Relaxed crystal structures

Ba6Si2O (P21/c), relaxed in r2SCAN:
{"group": "P2_1/c", "cell": {"a": 7.587, "b": 8.142, "c": 13.335, "beta": 124.56}, "sites": [["Ba", "4e", 0.1272, 0.1996, 0.4435], ["Ba", "4e", 0.2404, 0.6789, 0.4471], ["Ba", "4e", 0.3412, 0.0318, 0.2384], ["Si", "4e", 0.2253, 0.0733, 0.7499], ["O", "2a", 0, 0, 0]]}

Ba3Si4S (I4/mcm), relaxed in r2SCAN:
{"group": "I4/mcm", "cell": {"a": 8.681, "c": 12.585}, "sites": [["Ba", "4a", 0, 0, 0.25], ["Ba", "8h", 0.3177, 0.8177, 0], ["Si", "16l", 0.0997, 0.5997, 0.1855], ["S", "4c", 0, 0, 0]]}

Ba3Si4Te (I4/mcm), relaxed in r2SCAN:
{"group": "I4/mcm", "cell": {"a": 8.98, "c": 13.158}, "sites": [["Ba", "4a", 0, 0, 0.25], ["Ba", "8h", 0.3331, 0.8331, 0], ["Si", "16l", 0.0974, 0.5974, 0.188], ["Te", "4c", 0, 0, 0]]}

Ba4SiSb4 (P42/nmc), relaxed in r2SCAN:
{"group": "P4_2/nmc", "origin": 2, "cell": {"a": 9.96, "c": 7.213}, "sites": [["Ba", "8g", 0.25, 0.0144, 0.5582], ["Si", "2a", 0.75, 0.25, 0.75], ["Sb", "8g", 0.25, 0.5262, 0.0515]]}

Ba3SiTe5 (I4/mcm), relaxed in r2SCAN:
{"group": "I4/mcm", "cell": {"a": 9.308, "c": 15.565}, "sites": [["Ba", "4a", 0, 0, 0.25], ["Ba", "8h", 0.3426, 0.8426, 0], ["Si", "4b", 0, 0.5, 0.25], ["Te", "16l", 0.1478, 0.6478, 0.1501], ["Te", "4c", 0, 0, 0]]}

Ba3SiTeSe4 (P4/ncc), relaxed in r2SCAN:
{"group": "P4/ncc", "origin": 2, "cell": {"a": 9.148, "c": 14.117}, "sites": [["Ba", "4c", 0.25, 0.25, 0.015], ["Ba", "8f", 0.0879, 0.9121, 0.25], ["Si", "4b", 0.75, 0.25, 0], ["Te", "4c", 0.25, 0.25, 0.2694], ["Se", "16g", 0.0905, 0.6343, 0.4025]]}

Ba3SiTe5 (P4/ncc), relaxed in SCAN:
{"group": "P4/ncc", "origin": 2, "cell": {"a": 9.334, "c": 15.63}, "sites": [["Ba", "4c", 0.25, 0.25, -0.0055], ["Ba", "8f", 0.0886, 0.9114, 0.25], ["Si", "4b", 0.75, 0.25, 0], ["Te", "4c", 0.25, 0.25, 0.2675], ["Te", "16g", 0.0819, 0.6257, 0.4008]]}

Ba3SiTe5 (P4/ncc), relaxed in r2SCAN:
{"group": "P4/ncc", "origin": 2, "cell": {"a": 9.354, "c": 15.615}, "sites": [["Ba", "4c", 0.25, 0.25, -0.0046], ["Ba", "8f", 0.0892, 0.9108, 0.25], ["Si", "4b", 0.75, 0.25, 0], ["Te", "4c", 0.25, 0.25, 0.2677], ["Te", "16g", 0.0826, 0.6247, 0.4009]]}

Ba3SiTe3Se2 (Pccn), relaxed in SCAN:
{"group": "Pccn", "cell": {"a": 9.214, "b": 9.373, "c": 14.774}, "sites": [["Ba", "4c", 0.25, 0.25, 0.0096], ["Ba", "8e", 0.087, 0.9111, 0.2479], ["Si", "4d", 0.25, 0.75, 0.4855], ["Te", "4c", 0.25, 0.25, 0.2668], ["Se", "8e", 0.0892, 0.6368, 0.3955], ["Te", "8e", 0.8773, 0.0894, 0.405]]}

Ba3SiTe3Se2 (P4212), relaxed in SCAN:
{"group": "P42_12", "cell": {"a": 9.246, "c": 14.744}, "sites": [["Ba", "2c", 0, 0.5, 0.2542], ["Ba", "2c", 0, 0.5, 0.7597], ["Ba", "4e", 0.3379, 0.3379, 0], ["Ba", "4f", 0.1578, 0.1578, 0.5], ["Si", "4d", 0, 0, 0.2323], ["Te", "2c", 0, 0.5, 0.0138], ["Te", "2c", 0, 0.5, 0.5094], ["Se", "8g", 0.1539, 0.1201, 0.1414], ["Te", "8g", 0.1381, 0.8427, 0.3399]]}

Ba3SiTe5 (Pna21), relaxed in r2SCAN:
{"group": "Pna2_1", "cell": {"a": 15.162, "b": 9.697, "c": 9.73}, "sites": [["Ba", "4a", 0.0251, 0.0596, 0], ["Ba", "4a", 0.0327, 0.4413, 0.3827], ["Ba", "4a", 0.2489, 0.2739, 0.7022], ["Si", "4a", 0.2424, 0.2773, 0.2125], ["Te", "4a", 0.0022, 0.7492, 0.1857], ["Te", "4a", 0.111, 0.6897, 0.6373], ["Te", "4a", 0.1487, 0.091, 0.3147], ["Te", "4a", 0.151, 0.3743, 0.0214], ["Te", "4a", 0.2378, 0.9631, 0.8909]]}

BaSi2 (P4332), relaxed in r2SCAN:
{"group": "P4_332", "cell": {"a": 6.735}, "sites": [["Ba", "4a", 0.125, 0.125, 0.125], ["Si", "8c", 0.4184, 0.4184, 0.4184]]}
